Relaxed structures from a DFT study of these cases:
- tricarbonyl(1,3-cyclohexadiene)ruthenium adsorbed on bare TiN(100)
- the reaction Ru(chd)(CO)3 → Ru(chd)(CO)2* + CO* (Ru(chd)(CO)3 = tricarbonyl(1,3-cyclohexadiene)ruthenium) on bare TiN(100)
- the reaction Ru(chd)(CO)3 → RuC9H8O3* (in which its C bonds to the surface's N; Ru(chd)(CO)3 = tricarbonyl(1,3-cyclohexadiene)ruthenium) on bare TiN(100)
- the reaction Ru(chd)(CO)3 → C9H7O3Ru* + H* (by C-H scission, on the surface's metal atoms; Ru(chd)(CO)3 = tricarbonyl(1,3-cyclohexadiene)ruthenium) on bare TiN(100)
- the reaction Ru(chd)(CO)3 → C9H7O3Ru* + H* (by C-H scission, with the H going to the surface's N; Ru(chd)(CO)3 = tricarbonyl(1,3-cyclohexadiene)ruthenium) on bare TiN(100)

They can include metastable forms and reference structures, such as a clean host or a free molecule. Learned potentials proposed many of the starting structures, and made any amorphous part.

A slab (C9H8N52O3RuTi52), relaxed in r2SCAN+rVV10 with the first 52 atoms held:
125
Lattice="10.77 0 0 0 10.77 0 0 0 27.5" pbc="T T F"
N 0 0 6
Ti 2.071 0.414 6
N 4.142 0.828 6
Ti 6.214 1.243 6
N 8.285 1.657 6
Ti 10.356 2.071 6
N 1.657 2.485 6
Ti 3.728 2.9 6
N 5.799 3.314 6
Ti 7.87 3.728 6
N 9.942 4.142 6
Ti 1.243 4.557 6
N 3.314 4.971 6
Ti 5.385 5.385 6
N 7.456 5.799 6
Ti 9.527 6.214 6
N 0.828 6.628 6
Ti 2.9 7.042 6
N 4.971 7.456 6
Ti 7.042 7.87 6
N 9.113 8.285 6
Ti 0.414 8.699 6
N 2.485 9.113 6
Ti 4.557 9.527 6
N 6.628 9.942 6
Ti 8.699 10.356 6
Ti 0 0 8.112
N 2.071 0.414 8.112
Ti 4.142 0.828 8.112
N 6.214 1.243 8.112
Ti 8.285 1.657 8.112
N 10.356 2.071 8.112
Ti 1.657 2.485 8.112
N 3.728 2.9 8.112
Ti 5.799 3.314 8.112
N 7.87 3.728 8.112
Ti 9.942 4.142 8.112
N 1.243 4.557 8.112
Ti 3.314 4.971 8.112
N 5.385 5.385 8.112
Ti 7.456 5.799 8.112
N 9.527 6.214 8.112
Ti 0.828 6.628 8.112
N 2.9 7.042 8.112
Ti 4.971 7.456 8.112
N 7.042 7.87 8.112
Ti 9.113 8.285 8.112
N 0.414 8.699 8.112
Ti 2.485 9.113 8.112
N 4.557 9.527 8.112
Ti 6.628 9.942 8.112
N 8.699 10.356 8.112
Ti 2.073 0.415 10.226
N 4.144 0.827 10.242
Ti 6.214 1.242 10.227
N 8.285 1.654 10.242
Ti 10.355 2.068 10.222
N 1.658 2.485 10.24
Ti 3.731 2.901 10.227
N 5.799 3.315 10.239
Ti 7.868 3.732 10.228
N 9.941 4.144 10.241
Ti 1.242 4.556 10.224
N 3.314 4.972 10.24
Ti 5.385 5.393 10.237
N 7.455 5.801 10.24
Ti 9.521 6.224 10.234
N 0.829 6.628 10.241
Ti 2.907 7.044 10.228
N 4.972 7.457 10.241
Ti 7.041 7.869 10.245
N 9.111 8.284 10.243
Ti 0.407 8.698 10.228
N 2.485 9.113 10.241
Ti 4.561 9.519 10.231
N 6.629 9.941 10.243
Ti 8.701 10.343 10.234
N 0.001 10.769 10.24
Ti 0.001 0.003 12.235
Ti 4.142 0.828 12.236
Ti 8.287 1.654 12.235
Ti 1.658 2.485 12.236
Ti 5.8 3.31 12.237
Ti 9.948 4.14 12.231
Ti 3.31 4.969 12.233
Ti 7.454 5.801 12.237
Ti 0.83 6.627 12.233
Ti 2.483 9.115 12.233
Ti 6.628 9.943 12.237
Ti 4.957 7.458 12.272
Ti 9.126 8.286 12.278
N 2.072 0.416 12.392
N 6.215 1.243 12.395
N 10.357 2.072 12.393
N 3.727 2.899 12.395
N 7.871 3.725 12.382
N 1.243 4.555 12.392
N 5.385 5.38 12.385
N 9.53 6.205 12.389
N 2.89 7.04 12.376
N 7.041 7.873 12.39
N 0.423 8.701 12.378
N 4.553 9.535 12.386
N 8.7 10.364 12.39
H 5.73 4.095 14.714
H 8.178 4.516 14.707
O 4.858 7.397 14.71
O 9.215 8.188 14.721
C 5.757 7.115 15.376
C 8.521 7.573 15.41
H 6.52 2.755 15.541
C 6.297 3.826 15.614
C 7.591 4.607 15.618
Ru 7.232 6.652 16.462
H 4.466 4.491 16.581
C 8.327 4.77 16.834
C 5.458 4.132 16.863
H 9.41 4.777 16.87
H 5.301 3.221 17.452
C 6.137 5.168 17.735
C 7.106 8.094 17.715
C 7.546 5.077 17.973
O 7.006 8.951 18.469
H 5.536 5.558 18.55
H 8.004 5.33 18.921

A slab (C9H8N52O3RuTi52), relaxed in r2SCAN+rVV10 with the first 52 atoms held:
125
Lattice="10.77 0 0 0 10.77 0 0 0 27.5" pbc="T T F"
N 0 0 6
Ti 2.071 0.414 6
N 4.142 0.828 6
Ti 6.214 1.243 6
N 8.285 1.657 6
Ti 10.356 2.071 6
N 1.657 2.485 6
Ti 3.728 2.9 6
N 5.799 3.314 6
Ti 7.87 3.728 6
N 9.942 4.142 6
Ti 1.243 4.557 6
N 3.314 4.971 6
Ti 5.385 5.385 6
N 7.456 5.799 6
Ti 9.527 6.214 6
N 0.828 6.628 6
Ti 2.9 7.042 6
N 4.971 7.456 6
Ti 7.042 7.87 6
N 9.113 8.285 6
Ti 0.414 8.699 6
N 2.485 9.113 6
Ti 4.557 9.527 6
N 6.628 9.942 6
Ti 8.699 10.356 6
Ti 0 0 8.112
N 2.071 0.414 8.112
Ti 4.142 0.828 8.112
N 6.214 1.243 8.112
Ti 8.285 1.657 8.112
N 10.356 2.071 8.112
Ti 1.657 2.485 8.112
N 3.728 2.9 8.112
Ti 5.799 3.314 8.112
N 7.87 3.728 8.112
Ti 9.942 4.142 8.112
N 1.243 4.557 8.112
Ti 3.314 4.971 8.112
N 5.385 5.385 8.112
Ti 7.456 5.799 8.112
N 9.527 6.214 8.112
Ti 0.828 6.628 8.112
N 2.9 7.042 8.112
Ti 4.971 7.456 8.112
N 7.042 7.87 8.112
Ti 9.113 8.285 8.112
N 0.414 8.699 8.112
Ti 2.485 9.113 8.112
N 4.557 9.527 8.112
Ti 6.628 9.942 8.112
N 8.699 10.356 8.112
N 0.001 0.001 10.238
Ti 2.098 0.415 10.228
N 4.148 0.824 10.24
Ti 6.21 1.207 10.242
N 8.283 1.656 10.245
Ti 10.362 2.07 10.219
N 1.66 2.485 10.237
Ti 3.733 2.886 10.229
N 5.801 3.308 10.243
Ti 7.87 3.727 10.217
N 9.939 4.147 10.237
Ti 1.24 4.558 10.223
N 3.313 4.969 10.238
Ti 5.382 5.396 10.226
N 7.45 5.805 10.24
Ti 9.516 6.234 10.232
N 0.825 6.63 10.239
Ti 2.901 7.049 10.22
Ti 7.029 7.901 10.247
Ti 0.391 8.699 10.226
N 2.488 9.115 10.244
Ti 8.665 10.343 10.225
N 4.967 7.458 10.252
N 9.104 8.288 10.251
Ti 4.589 9.53 10.251
N 6.629 9.939 10.29
Ti 0.005 0.007 12.224
Ti 8.289 1.678 12.232
Ti 1.657 2.484 12.231
Ti 5.796 3.321 12.231
Ti 9.943 4.15 12.231
Ti 3.306 4.963 12.23
Ti 7.454 5.794 12.231
Ti 0.827 6.627 12.234
Ti 2.469 9.115 12.231
Ti 4.145 0.833 12.296
Ti 4.937 7.432 12.288
N 7.008 7.809 12.315
Ti 9.144 8.277 12.345
N 4.531 9.509 12.349
N 8.745 10.415 12.293
N 2.066 0.415 12.37
N 6.229 1.265 12.358
N 10.361 2.08 12.384
N 3.726 2.909 12.369
N 7.871 3.73 12.387
N 1.24 4.555 12.385
N 5.378 5.369 12.371
N 9.526 6.207 12.387
N 2.881 7.035 12.367
N 0.419 8.703 12.38
Ti 6.683 9.916 12.574
C 7.736 9.212 14.298
O 8.794 8.591 14.415
O 4.247 0.813 14.542
O 4.805 7.354 14.737
C 5.126 0.09 14.862
C 5.367 8.248 15.241
H 9.629 0.059 15.714
Ru 6.378 9.752 15.711
H 7.655 1.59 16.002
C 7.716 0.618 16.486
C 9.112 0.07 16.679
H 9.69 8.749 16.69
H 9.684 0.749 17.325
C 7.649 8.902 17.317
C 9.07 9.427 17.274
C 6.685 0.323 17.434
H 7.551 7.839 17.518
H 5.911 1.033 17.697
C 6.63 9.748 17.874
H 9.475 9.432 18.294
H 5.825 9.395 18.507

A slab (C9H8N52O3RuTi52), relaxed in r2SCAN+rVV10 with the first 52 atoms held:
125
Lattice="10.77 0 0 0 10.77 0 0 0 27.5" pbc="T T F"
N 0 0 6
Ti 2.071 0.414 6
N 4.142 0.828 6
Ti 6.214 1.243 6
N 8.285 1.657 6
Ti 10.356 2.071 6
N 1.657 2.485 6
Ti 3.728 2.9 6
N 5.799 3.314 6
Ti 7.87 3.728 6
N 9.942 4.142 6
Ti 1.243 4.557 6
N 3.314 4.971 6
Ti 5.385 5.385 6
N 7.456 5.799 6
Ti 9.527 6.214 6
N 0.828 6.628 6
Ti 2.9 7.042 6
N 4.971 7.456 6
Ti 7.042 7.87 6
N 9.113 8.285 6
Ti 0.414 8.699 6
N 2.485 9.113 6
Ti 4.557 9.527 6
N 6.628 9.942 6
Ti 8.699 10.356 6
Ti 0 0 8.112
N 2.071 0.414 8.112
Ti 4.142 0.828 8.112
N 6.214 1.243 8.112
Ti 8.285 1.657 8.112
N 10.356 2.071 8.112
Ti 1.657 2.485 8.112
N 3.728 2.9 8.112
Ti 5.799 3.314 8.112
N 7.87 3.728 8.112
Ti 9.942 4.142 8.112
N 1.243 4.557 8.112
Ti 3.314 4.971 8.112
N 5.385 5.385 8.112
Ti 7.456 5.799 8.112
N 9.527 6.214 8.112
Ti 0.828 6.628 8.112
N 2.9 7.042 8.112
Ti 4.971 7.456 8.112
N 7.042 7.87 8.112
Ti 9.113 8.285 8.112
N 0.414 8.699 8.112
Ti 2.485 9.113 8.112
N 4.557 9.527 8.112
Ti 6.628 9.942 8.112
N 8.699 10.356 8.112
Ti 2.067 0.415 10.228
N 4.144 0.828 10.242
Ti 6.225 1.244 10.232
N 8.285 1.656 10.241
Ti 10.348 2.066 10.235
N 1.655 2.484 10.238
Ti 3.729 2.899 10.226
N 5.8 3.314 10.24
Ti 7.872 3.722 10.228
N 9.941 4.143 10.241
Ti 1.244 4.553 10.228
N 3.314 4.97 10.24
Ti 5.385 5.386 10.226
N 7.457 5.799 10.242
Ti 9.526 6.221 10.228
N 0.828 6.627 10.241
Ti 2.898 7.041 10.223
N 4.973 7.457 10.241
Ti 7.053 7.875 10.233
N 9.113 8.286 10.243
Ti 0.403 8.699 10.236
N 2.484 9.112 10.241
Ti 4.56 9.527 10.223
N 6.63 9.943 10.242
Ti 8.7 10.356 10.245
N 10.768 10.769 10.24
Ti 4.146 0.828 12.234
Ti 1.66 2.485 12.237
Ti 5.796 3.315 12.235
Ti 9.942 4.146 12.232
Ti 3.313 4.972 12.236
Ti 7.454 5.797 12.234
Ti 0.831 6.627 12.235
Ti 4.973 7.456 12.236
Ti 2.491 9.108 12.231
Ti 6.627 9.942 12.236
Ti 10.767 10.769 12.238
Ti 8.279 1.67 12.272
Ti 9.115 8.271 12.278
N 2.075 0.415 12.381
N 6.206 1.243 12.387
N 10.361 2.073 12.385
N 3.728 2.899 12.395
N 7.867 3.737 12.376
N 1.244 4.557 12.395
N 5.384 5.385 12.392
N 9.529 6.205 12.379
N 2.902 7.041 12.393
N 7.035 7.867 12.389
N 0.424 8.699 12.39
N 4.556 9.527 12.393
N 8.696 10.356 12.389
O 8.299 1.783 14.713
H 0.912 2.252 14.717
O 9.238 8.227 14.721
H 1.465 10.599 14.69
C 8.909 1.064 15.379
C 9.544 9.105 15.406
H 2.462 2.03 15.526
C 1.161 0.331 15.606
C 1.387 1.825 15.61
Ru 9.909 10.647 16.457
H 0.088 3.261 16.6
H 1.703 9.346 16.843
C 1.297 10.35 16.816
C 0.795 2.475 16.869
H 1.584 2.958 17.457
C 0.099 1.447 17.736
C 8.538 10.209 17.721
C 0.722 0.178 17.962
O 7.717 9.979 18.486
H 10.284 1.849 18.557
H 0.669 10.421 18.907

A slab (C9H8N52O3RuTi52), relaxed in r2SCAN+rVV10 with the first 52 atoms held:
125
Lattice="10.77 0 0 0 10.77 0 0 0 27.5" pbc="T T F"
N 0 0 6
Ti 2.071 0.414 6
N 4.142 0.828 6
Ti 6.214 1.243 6
N 8.285 1.657 6
Ti 10.356 2.071 6
N 1.657 2.485 6
Ti 3.728 2.9 6
N 5.799 3.314 6
Ti 7.87 3.728 6
N 9.942 4.142 6
Ti 1.243 4.557 6
N 3.314 4.971 6
Ti 5.385 5.385 6
N 7.456 5.799 6
Ti 9.527 6.214 6
N 0.828 6.628 6
Ti 2.9 7.042 6
N 4.971 7.456 6
Ti 7.042 7.87 6
N 9.113 8.285 6
Ti 0.414 8.699 6
N 2.485 9.113 6
Ti 4.557 9.527 6
N 6.628 9.942 6
Ti 8.699 10.356 6
Ti 0 0 8.112
N 2.071 0.414 8.112
Ti 4.142 0.828 8.112
N 6.214 1.243 8.112
Ti 8.285 1.657 8.112
N 10.356 2.071 8.112
Ti 1.657 2.485 8.112
N 3.728 2.9 8.112
Ti 5.799 3.314 8.112
N 7.87 3.728 8.112
Ti 9.942 4.142 8.112
N 1.243 4.557 8.112
Ti 3.314 4.971 8.112
N 5.385 5.385 8.112
Ti 7.456 5.799 8.112
N 9.527 6.214 8.112
Ti 0.828 6.628 8.112
N 2.9 7.042 8.112
Ti 4.971 7.456 8.112
N 7.042 7.87 8.112
Ti 9.113 8.285 8.112
N 0.414 8.699 8.112
Ti 2.485 9.113 8.112
N 4.557 9.527 8.112
Ti 6.628 9.942 8.112
N 8.699 10.356 8.112
Ti 2.038 0.397 10.241
N 4.141 0.826 10.243
Ti 6.242 1.242 10.232
Ti 10.356 2.035 10.226
N 1.66 2.482 10.245
Ti 3.737 2.893 10.216
N 5.804 3.312 10.238
Ti 7.876 3.712 10.227
N 9.945 4.139 10.237
Ti 1.245 4.556 10.218
N 3.314 4.973 10.238
Ti 5.385 5.384 10.223
N 7.457 5.796 10.237
Ti 9.526 6.226 10.219
N 0.826 6.635 10.243
Ti 2.892 7.059 10.232
N 4.969 7.458 10.239
Ti 7.045 7.876 10.226
N 2.48 9.114 10.241
Ti 4.538 9.528 10.225
N 6.63 9.941 10.242
Ti 8.736 10.355 10.244
N 10.768 -0.001 10.291
N 8.292 1.651 10.251
N 9.113 8.285 10.252
Ti 0.407 8.727 10.254
Ti 4.155 0.829 12.231
Ti 1.676 2.497 12.231
Ti 5.798 3.312 12.235
Ti 9.945 4.149 12.223
Ti 3.319 4.973 12.231
Ti 7.451 5.789 12.229
Ti 0.835 6.617 12.232
Ti 4.97 7.455 12.231
Ti 6.624 9.939 12.231
Ti 8.267 1.683 12.344
N 10.393 2.134 12.293
Ti 9.101 8.247 12.288
Ti 2.489 9.117 12.297
N 8.656 10.302 12.314
N 2.088 0.438 12.358
N 6.21 1.24 12.387
N 3.736 2.902 12.387
N 7.871 3.734 12.38
N 1.25 4.56 12.385
N 5.384 5.384 12.385
N 9.528 6.199 12.365
N 2.901 7.031 12.375
N 7.027 7.858 12.369
N 0.408 8.669 12.351
N 4.562 9.528 12.365
Ti 10.727 0.04 12.577
C 9.67 0.741 14.301
O 8.69 1.478 14.414
O 2.436 9.208 14.545
O 9.081 8.09 14.734
C 1.429 9.739 14.861
C 9.693 8.951 15.237
H 10.432 3.109 15.732
Ru 10.691 10.463 15.709
H 1.834 1.878 16.023
C 0.912 1.556 16.501
H 8.484 2.356 16.693
C 10.636 2.631 16.695
C 9.41 0.529 17.317
C 9.346 2.043 17.281
H 0.269 3.416 17.348
C 1.032 0.484 17.442
H 8.466 0.028 17.512
H 1.985 0.041 17.705
C 10.581 10.682 17.874
H 9.188 2.414 18.301
H 10.564 9.798 18.499

A slab (C9H8N52O3RuTi52), relaxed in r2SCAN+rVV10 with the first 52 atoms held:
125
Lattice="10.77 0 0 0 10.77 0 0 0 27.5" pbc="T T F"
N 0 0 6
Ti 2.071 0.414 6
N 4.142 0.828 6
Ti 6.214 1.243 6
N 8.285 1.657 6
Ti 10.356 2.071 6
N 1.657 2.485 6
Ti 3.728 2.9 6
N 5.799 3.314 6
Ti 7.87 3.728 6
N 9.942 4.142 6
Ti 1.243 4.557 6
N 3.314 4.971 6
Ti 5.385 5.385 6
N 7.456 5.799 6
Ti 9.527 6.214 6
N 0.828 6.628 6
Ti 2.9 7.042 6
N 4.971 7.456 6
Ti 7.042 7.87 6
N 9.113 8.285 6
Ti 0.414 8.699 6
N 2.485 9.113 6
Ti 4.557 9.527 6
N 6.628 9.942 6
Ti 8.699 10.356 6
Ti 0 0 8.112
N 2.071 0.414 8.112
Ti 4.142 0.828 8.112
N 6.214 1.243 8.112
Ti 8.285 1.657 8.112
N 10.356 2.071 8.112
Ti 1.657 2.485 8.112
N 3.728 2.9 8.112
Ti 5.799 3.314 8.112
N 7.87 3.728 8.112
Ti 9.942 4.142 8.112
N 1.243 4.557 8.112
Ti 3.314 4.971 8.112
N 5.385 5.385 8.112
Ti 7.456 5.799 8.112
N 9.527 6.214 8.112
Ti 0.828 6.628 8.112
N 2.9 7.042 8.112
Ti 4.971 7.456 8.112
N 7.042 7.87 8.112
Ti 9.113 8.285 8.112
N 0.414 8.699 8.112
Ti 2.485 9.113 8.112
N 4.557 9.527 8.112
Ti 6.628 9.942 8.112
N 8.699 10.356 8.112
N 0.004 0.003 10.221
Ti 6.184 1.245 10.225
N 8.284 1.655 10.249
Ti 3.734 2.864 10.238
N 5.799 3.311 10.245
Ti 7.864 3.722 10.225
N 9.945 4.137 10.243
Ti 1.252 4.534 10.226
N 3.316 4.963 10.244
Ti 5.385 5.368 10.23
N 7.456 5.798 10.239
Ti 9.528 6.22 10.221
N 0.83 6.63 10.241
Ti 2.903 7.048 10.225
N 4.968 7.461 10.233
Ti 7.033 7.874 10.228
N 9.11 8.289 10.248
Ti 0.409 8.734 10.25
Ti 4.544 9.563 10.219
Ti 2.075 0.427 10.256
N 4.139 0.827 10.269
Ti 10.379 2.042 10.25
N 1.66 2.482 10.258
N 2.481 9.118 10.25
N 6.626 9.946 10.252
Ti 8.712 10.361 10.258
Ti 8.286 1.666 12.237
Ti 9.947 4.143 12.233
Ti 3.313 4.982 12.234
Ti 7.457 5.796 12.233
Ti 0.828 6.63 12.232
Ti 4.975 7.451 12.234
Ti 9.1 8.277 12.244
N 2.087 0.406 12.326
N 6.228 1.241 12.318
Ti 1.66 2.487 12.335
N 3.734 2.91 12.329
Ti 5.808 3.325 12.31
Ti 2.494 9.109 12.255
N 4.549 9.521 12.318
Ti 6.614 9.952 12.27
Ti 10.752 10.758 12.343
N 10.344 2.095 12.366
N 7.883 3.734 12.36
N 1.245 4.566 12.372
N 5.385 5.395 12.367
N 9.526 6.212 12.383
N 2.9 7.037 12.372
N 7.039 7.869 12.378
N 0.416 8.667 12.377
N 8.666 10.351 12.386
Ti 4.147 0.803 12.563
H 5.12 7.834 14.384
O 5.846 3.241 14.546
C 10.669 10.717 14.501
O 1.806 2.35 14.555
H 2.887 8.521 14.684
C 2.765 1.707 14.864
C 5.3 2.246 14.901
H 6.72 9.647 14.989
Ru 4.275 0.767 15.259
C 4.953 8.356 15.34
C 5.702 9.675 15.388
C 3.467 8.55 15.621
O 10.536 10.666 15.63
H 5.379 7.668 16.082
H 3.079 7.712 16.22
C 3.231 9.869 16.321
H 2.208 10.04 16.64
C 5.564 10.38 16.631
H 6.388 0.115 17.121
C 4.254 10.426 17.164
H 4.035 0.194 18.078

A slab (C9H8N52O3RuTi52), relaxed in r2SCAN+rVV10 with the first 52 atoms held:
125
Lattice="10.77 0 0 0 10.77 0 0 0 27.5" pbc="T T F"
N 0 0 6
Ti 2.071 0.414 6
N 4.142 0.828 6
Ti 6.214 1.243 6
N 8.285 1.657 6
Ti 10.356 2.071 6
N 1.657 2.485 6
Ti 3.728 2.9 6
N 5.799 3.314 6
Ti 7.87 3.728 6
N 9.942 4.142 6
Ti 1.243 4.557 6
N 3.314 4.971 6
Ti 5.385 5.385 6
N 7.456 5.799 6
Ti 9.527 6.214 6
N 0.828 6.628 6
Ti 2.9 7.042 6
N 4.971 7.456 6
Ti 7.042 7.87 6
N 9.113 8.285 6
Ti 0.414 8.699 6
N 2.485 9.113 6
Ti 4.557 9.527 6
N 6.628 9.942 6
Ti 8.699 10.356 6
Ti 0 0 8.112
N 2.071 0.414 8.112
Ti 4.142 0.828 8.112
N 6.214 1.243 8.112
Ti 8.285 1.657 8.112
N 10.356 2.071 8.112
Ti 1.657 2.485 8.112
N 3.728 2.9 8.112
Ti 5.799 3.314 8.112
N 7.87 3.728 8.112
Ti 9.942 4.142 8.112
N 1.243 4.557 8.112
Ti 3.314 4.971 8.112
N 5.385 5.385 8.112
Ti 7.456 5.799 8.112
N 9.527 6.214 8.112
Ti 0.828 6.628 8.112
N 2.9 7.042 8.112
Ti 4.971 7.456 8.112
N 7.042 7.87 8.112
Ti 9.113 8.285 8.112
N 0.414 8.699 8.112
Ti 2.485 9.113 8.112
N 4.557 9.527 8.112
Ti 6.628 9.942 8.112
N 8.699 10.356 8.112
Ti 2.068 0.407 10.215
N 4.141 0.832 10.234
Ti 6.214 1.274 10.232
N 8.282 1.657 10.239
Ti 10.341 2.089 10.223
N 1.658 2.482 10.236
Ti 3.741 2.905 10.23
Ti 7.883 3.759 10.24
Ti 1.225 4.551 10.217
N 3.317 4.973 10.239
Ti 5.422 5.379 10.248
Ti 9.504 6.183 10.247
N 0.825 6.623 10.234
Ti 2.899 7.043 10.209
N 4.972 7.454 10.241
Ti 7.057 7.84 10.22
Ti 0.391 8.687 10.227
N 2.478 9.11 10.232
Ti 4.554 9.532 10.21
N 6.624 9.941 10.234
Ti 8.696 10.339 10.226
N 10.766 10.768 10.237
N 5.806 3.321 10.252
N 9.944 4.137 10.259
N 7.461 5.801 10.29
N 9.11 8.274 10.254
Ti 4.139 0.816 12.229
Ti 8.288 1.559 12.224
Ti 1.687 2.46 12.229
Ti 3.29 4.979 12.228
Ti 0.839 6.65 12.225
Ti 4.934 7.458 12.227
Ti 2.48 9.118 12.226
Ti 6.609 9.929 12.221
Ti 0.013 10.756 12.229
N 10.365 2.048 12.337
Ti 5.689 3.314 12.303
N 9.599 6.174 12.3
N 6.97 7.926 12.309
N 2.069 0.406 12.384
N 6.207 1.231 12.37
N 3.708 2.893 12.388
N 7.846 3.678 12.366
Ti 10.085 4.132 12.428
N 1.263 4.555 12.402
N 5.362 5.405 12.359
N 2.897 7.049 12.382
Ti 9.111 8.318 12.36
N 0.424 8.696 12.38
N 4.541 9.533 12.374
N 8.7 10.354 12.386
Ti 7.488 5.95 12.525
H 8.102 3.835 13.363
C 8.309 6.936 14.263
O 8.881 8.006 14.458
O 5.767 3.473 14.567
C 9.675 4.03 14.618
H 8.716 2.09 14.691
C 6.574 4.27 14.907
H 0.011 5.887 15.077
H 10.39 2.086 15.17
C 9.463 2.667 15.269
C 10.172 5.071 15.464
Ru 7.967 5.346 15.506
C 6.979 6.544 16.601
C 9.012 2.721 16.737
C 9.718 5.149 16.807
H 8.11 2.124 16.887
C 8.758 4.146 17.17
O 6.362 7.24 17.276
H 9.783 2.281 17.383
H 10.008 5.968 17.455
H 8.276 4.261 18.136

A slab (C9H8N52O3RuTi52), relaxed in r2SCAN+rVV10 with the first 52 atoms held:
125
Lattice="10.77 0 0 0 10.77 0 0 0 27.5" pbc="T T F"
N 0 0 6
Ti 2.071 0.414 6
N 4.142 0.828 6
Ti 6.214 1.243 6
N 8.285 1.657 6
Ti 10.356 2.071 6
N 1.657 2.485 6
Ti 3.728 2.9 6
N 5.799 3.314 6
Ti 7.87 3.728 6
N 9.942 4.142 6
Ti 1.243 4.557 6
N 3.314 4.971 6
Ti 5.385 5.385 6
N 7.456 5.799 6
Ti 9.527 6.214 6
N 0.828 6.628 6
Ti 2.9 7.042 6
N 4.971 7.456 6
Ti 7.042 7.87 6
N 9.113 8.285 6
Ti 0.414 8.699 6
N 2.485 9.113 6
Ti 4.557 9.527 6
N 6.628 9.942 6
Ti 8.699 10.356 6
Ti 0 0 8.112
N 2.071 0.414 8.112
Ti 4.142 0.828 8.112
N 6.214 1.243 8.112
Ti 8.285 1.657 8.112
N 10.356 2.071 8.112
Ti 1.657 2.485 8.112
N 3.728 2.9 8.112
Ti 5.799 3.314 8.112
N 7.87 3.728 8.112
Ti 9.942 4.142 8.112
N 1.243 4.557 8.112
Ti 3.314 4.971 8.112
N 5.385 5.385 8.112
Ti 7.456 5.799 8.112
N 9.527 6.214 8.112
Ti 0.828 6.628 8.112
N 2.9 7.042 8.112
Ti 4.971 7.456 8.112
N 7.042 7.87 8.112
Ti 9.113 8.285 8.112
N 0.414 8.699 8.112
Ti 2.485 9.113 8.112
N 4.557 9.527 8.112
Ti 6.628 9.942 8.112
N 8.699 10.356 8.112
N 0 0.002 10.245
Ti 2.072 0.436 10.218
Ti 6.197 1.243 10.235
N 8.286 1.659 10.245
Ti 10.384 2.091 10.22
Ti 3.697 2.886 10.23
N 5.796 3.312 10.243
Ti 7.89 3.73 10.237
Ti 1.228 4.55 10.222
N 3.315 4.971 10.238
Ti 5.392 5.382 10.221
N 7.464 5.799 10.246
Ti 9.543 6.204 10.245
Ti 2.886 7.039 10.227
N 4.97 7.457 10.242
Ti 7.048 7.872 10.229
N 9.116 8.285 10.246
Ti 0.416 8.692 10.237
N 2.484 9.116 10.245
Ti 4.553 9.537 10.239
N 6.626 9.944 10.245
Ti 8.699 10.361 10.232
N 4.138 0.829 10.255
N 1.656 2.487 10.252
N 9.941 4.143 10.251
N 0.829 6.627 10.254
Ti 0.01 0.012 12.248
Ti 8.272 1.654 12.236
Ti 5.807 3.314 12.233
Ti 3.32 4.98 12.226
Ti 7.464 5.796 12.243
Ti 4.973 7.456 12.236
Ti 9.117 8.291 12.244
Ti 2.486 9.099 12.243
Ti 6.625 9.948 12.243
N 2.073 0.389 12.277
Ti 4.111 0.821 12.3
N 10.354 2.058 12.301
N 3.725 2.924 12.348
Ti 9.95 4.117 12.333
N 1.26 4.574 12.288
Ti 0.827 6.639 12.313
N 6.207 1.247 12.397
N 7.862 3.722 12.38
N 5.39 5.386 12.382
N 9.521 6.215 12.381
N 2.913 7.044 12.375
N 7.043 7.872 12.388
N 0.414 8.707 12.386
N 4.556 9.521 12.386
N 8.695 10.361 12.392
Ti 1.649 2.524 12.501
H 10.038 3.594 14.298
C 1.665 1.986 14.533
H 10.447 1.103 14.621
O 0.841 6.392 14.621
H 1.812 9.6 14.805
C 3.016 1.608 14.94
H 3.82 2.335 14.861
C 0.754 5.305 15.064
C 0.595 1.3 15.182
C 3.288 0.343 15.345
H 4.306 0.041 15.573
Ru 0.439 3.538 15.563
C 2.151 10.186 15.679
C 0.962 0.241 16.209
H 2.47 9.447 16.419
H 0.107 10.366 16.423
C 9.653 3.493 16.677
C 1.726 3.464 16.971
H 1.27 0.691 17.156
O 8.717 3.507 17.338
O 2.504 3.444 17.811
